Relaxed point defects in SrAu2Ga2 (P4/nmm)

Each is one defect in a periodic cell, named by the atoms that it adds and removes. Nearby atoms may have rearranged, and its site needn't be the most stable one. Unless it was free, the lattice is the bulk crystal's, which may come from another functional.

One Ga vacancy (Au20Ga19Sr10), relaxed in r2SCAN:
49
Lattice="-4.512 -9.0241 0 -9.0241 4.512 0 0 9.0241 -10.5001" pbc="T T T"
Au -10.216 5.644 -10.487
Au -5.677 5.622 -10.488
Au -7.924 7.879 -10.488
Au -10.143 10.141 -10.482
Ga -5.649 3.364 -9.185
Ga -10.173 7.885 -9.16
Ga -5.641 7.909 -9.238
Ga -1.094 7.921 -9.209
Ga -10.141 3.422 -9.148
Sr -7.904 1.12 -7.911
Sr -3.377 5.643 -7.925
Sr -7.887 10.155 -7.893
Sr -3.355 1.127 -7.793
Sr -7.939 5.647 -7.814
Au -5.628 7.903 -6.654
Au -5.65 -1.124 -6.633
Au -10.174 3.277 -6.575
Au -5.642 3.392 -6.611
Au -1.107 3.503 -6.575
Ga -7.899 -1.141 -5.255
Ga -5.725 1.135 -5.297
Ga -7.928 3.375 -5.268
Ga -3.358 3.383 -5.264
Ga -5.552 5.654 -5.31
Ga -5.632 -3.289 -5.188
Ga -3.387 -1.125 -5.233
Ga -10.168 1.045 -5.194
Ga -7.888 7.89 -5.246
Au -7.799 5.627 -3.963
Au -7.896 -3.377 -3.863
Au -7.906 1.109 -3.863
Au -3.484 1.135 -3.935
Au -3.39 -3.387 -3.849
Sr -5.64 -5.674 -2.702
Sr -10.151 3.4 -2.683
Sr -10.155 -1.138 -2.586
Sr -5.644 -1.11 -2.571
Sr -5.641 3.385 -2.64
Ga -12.425 -3.402 -1.389
Ga -3.344 1.136 -1.361
Ga -7.941 -3.411 -1.289
Ga -3.399 -3.412 -1.264
Ga -7.882 1.14 -1.278
Au -5.62 -7.886 -0.044
Au -7.901 -5.66 0.001
Au -3.396 -5.698 -0.001
Au -3.359 -1.112 -0.016
Au -5.592 1.187 -0.011
Au -7.866 3.413 -0.004
